Relaxed point defects in Hf2Ta2C3 (C2/m)

Each is one defect in a periodic cell, named by the atoms that it adds and removes. Nearby atoms may have rearranged, and its site needn't be the most stable one. Unless it was free, the lattice is the bulk crystal's, which may come from another functional.

Cu in place of one Hf atom (C27CuHf17Ta18), relaxed in r2SCAN:
63
Lattice="0 -9.6764 0 -6.8911 4.8382 5.1009 -9.3318 0 -5.6416" pbc="T T T"
C -9.322 -9.674 -5.637
C -9.329 -6.453 -5.633
C -9.329 -3.22 -5.633
C -7.026 -8.035 -4.194
C -7.013 -4.836 -4.211
C -7.026 -1.637 -4.193
Ta -8.366 -6.43 -3.704
Ta -8.366 -3.242 -3.704
Ta -8.3 0.002 -3.732
Ta -11.792 -6.422 -2.262
Ta -11.792 -3.25 -2.262
Ta -11.781 0.002 -2.276
Ta -6.353 -8.065 -2.133
Ta -6.369 -4.836 -2.108
Ta -6.353 -1.607 -2.133
C -13.155 -4.836 -1.808
C -13.137 -1.62 -1.765
C -13.137 1.624 -1.765
C -7.726 -6.457 -1.598
C -7.726 -3.215 -1.598
C -7.718 0.002 -1.607
Hf -14.709 -3.227 -1.215
Hf -14.721 0.002 -1.23
Hf -14.709 3.232 -1.215
Hf -9.29 -1.595 -1.05
Hf -9.29 1.599 -1.05
Hf -9.326 -4.836 -1.043
Hf -3.905 -6.456 -0.866
Hf -3.905 -3.216 -0.866
Hf -3.892 0.002 -0.841
C -10.797 -3.212 -0.355
C -10.819 0.002 -0.35
C -10.797 3.217 -0.355
C -5.41 -4.836 -0.179
C -5.404 -1.609 -0.166
C -5.404 1.614 -0.166
Cu -12.166 -4.835 0.104
Hf -12.304 -1.646 0.331
Hf -12.305 1.651 0.331
Hf -6.916 -6.45 0.507
Hf -6.916 -3.222 0.507
Hf -6.902 0.002 0.512
Hf -1.494 -8.059 0.694
Hf -1.505 -4.836 0.686
Hf -1.494 -1.613 0.694
C -8.508 -4.836 1.059
C -8.497 -1.616 1.064
C -8.497 1.62 1.064
C -3.08 -6.447 1.251
C -3.08 -3.225 1.251
C -3.08 0.002 1.259
Ta -9.882 -3.235 1.561
Ta -9.858 0.002 1.577
Ta -9.882 3.239 1.561
Ta -4.453 -4.836 1.736
Ta -4.435 -1.618 1.764
Ta -4.435 1.622 1.764
Ta -7.862 -4.836 3.171
Ta -7.872 -1.616 3.168
Ta -7.872 1.62 3.168
C -9.213 -3.225 3.691
C -9.217 0.002 3.682
C -9.213 3.229 3.691

Cu in place of one Ta atom (C27CuHf18Ta17), relaxed in r2SCAN:
63
Lattice="0 -9.6764 0 -6.8911 4.8382 5.1009 -9.3318 0 -5.6416" pbc="T T T"
C -9.323 -6.459 -5.625
C -9.323 -3.212 -5.625
C -6.985 -7.992 -4.211
C -6.99 -4.836 -4.221
C -6.985 -1.68 -4.211
Cu -8.349 0.003 -3.764
Ta -8.322 -6.439 -3.719
Ta -8.321 -3.233 -3.719
Ta -11.775 -6.455 -2.29
Ta -11.775 -3.217 -2.29
Ta -11.816 0.002 -2.29
Ta -6.405 -8.105 -2.13
Ta -6.367 -4.836 -2.092
Ta -6.405 -1.567 -2.13
C -13.155 -4.836 -1.76
C -13.146 -1.614 -1.781
C -13.146 1.619 -1.781
C -7.736 -6.461 -1.61
C -7.736 -3.211 -1.61
C -7.764 0.002 -1.602
Hf -14.709 -3.233 -1.183
Hf -14.735 0.002 -1.235
Hf -14.709 3.237 -1.183
Hf -9.312 -4.836 -1.04
Hf -9.299 -1.597 -1.044
Hf -9.299 1.601 -1.044
Hf -3.909 -6.453 -0.873
Hf -3.909 -3.219 -0.873
Hf -3.901 0.002 -0.871
C -10.815 -3.224 -0.354
C -10.812 0.002 -0.377
C -10.815 3.228 -0.354
C -5.407 -8.066 -0.189
C -5.402 -4.836 -0.176
C -5.407 -1.606 -0.189
C -0.017 0.002 -0.003
Hf -12.357 -4.836 0.346
Hf -12.281 -1.593 0.32
Hf -12.281 1.598 0.32
Hf -6.91 -6.452 0.502
Hf -6.91 -3.22 0.502
Hf -6.905 0.002 0.531
Hf -1.487 -8.076 0.691
Hf -1.498 -4.836 0.673
Hf -1.487 -1.596 0.691
C -8.488 -4.836 1.063
C -8.491 -1.611 1.057
C -8.491 1.615 1.057
C -3.079 -6.455 1.242
C -3.078 -3.217 1.242
C -3.071 0.002 1.246
Ta -9.845 -3.223 1.572
Ta -9.844 0.002 1.589
Ta -9.845 3.227 1.572
Ta -4.444 -1.615 1.742
Ta -4.444 1.62 1.742
Ta -4.427 -4.836 1.756
Ta -7.843 -4.836 3.179
Ta -7.852 -1.612 3.169
Ta -7.852 1.616 3.169
C -9.201 -3.233 3.687
C -9.213 0.002 3.687
C -9.201 3.237 3.686

Cu in place of one C atom (C26CuHf18Ta18), relaxed in r2SCAN:
63
Lattice="0 -9.6764 0 -6.8911 4.8382 5.1009 -9.3318 0 -5.6416" pbc="T T T"
C -7.009 -8.048 -4.233
C -7.018 -4.836 -4.236
C -7.009 -1.624 -4.232
Ta -8.385 0.002 -3.826
Ta -8.358 -6.45 -3.719
Ta -8.358 -3.222 -3.719
Ta -11.781 -6.44 -2.294
Ta -11.782 -3.232 -2.294
Ta -11.758 0.002 -2.295
Ta -6.276 -7.875 -2.132
Ta -6.335 -4.836 -2.12
Ta -6.276 -1.797 -2.132
C -13.146 -4.836 -1.788
C -13.136 -1.607 -1.792
C -13.136 1.612 -1.792
C -7.733 -6.42 -1.601
C -7.733 -3.252 -1.601
Cu -7.687 0.002 -1.563
Hf -14.721 -3.211 -1.263
Hf -14.729 0.002 -1.266
Hf -14.721 3.216 -1.263
Hf -9.307 -4.836 -1.053
Hf -9.399 -1.703 -1.012
Hf -9.399 1.708 -1.012
Hf -3.887 -6.437 -0.849
Hf -3.887 -3.234 -0.849
Hf -3.905 0.002 -0.847
C -10.804 0.002 -0.362
C -10.832 -6.434 -0.346
C -10.833 -3.238 -0.346
C -5.394 -8.045 -0.18
C -5.398 -4.836 -0.173
C -5.394 -1.627 -0.18
Hf -12.338 -4.836 0.322
Hf -12.333 -1.596 0.309
Hf -12.333 1.601 0.309
Hf -6.908 -6.446 0.522
Hf -6.908 -3.226 0.522
Hf -1.503 -8.06 0.682
Hf -1.495 -4.836 0.69
Hf -1.503 -1.612 0.682
Hf -6.81 0.002 0.752
C -8.505 -4.836 1.064
C -8.499 -1.622 1.071
C -8.499 1.626 1.07
C -3.063 -6.441 1.249
C -3.063 -3.231 1.249
C -3.071 0.002 1.239
Ta -9.862 -3.231 1.593
Ta -9.838 0.002 1.567
Ta -9.862 3.235 1.593
Ta -4.442 -4.836 1.75
Ta -4.43 -1.614 1.754
Ta -4.43 1.619 1.754
Ta -7.859 -4.836 3.154
Ta -7.86 -1.619 3.17
Ta -7.86 1.624 3.17
C -9.22 -3.227 3.688
C -9.209 0.002 3.682
C -9.22 3.231 3.688
C -6.885 -4.836 5.064
C -6.888 -1.608 5.09
C -6.888 1.612 5.09
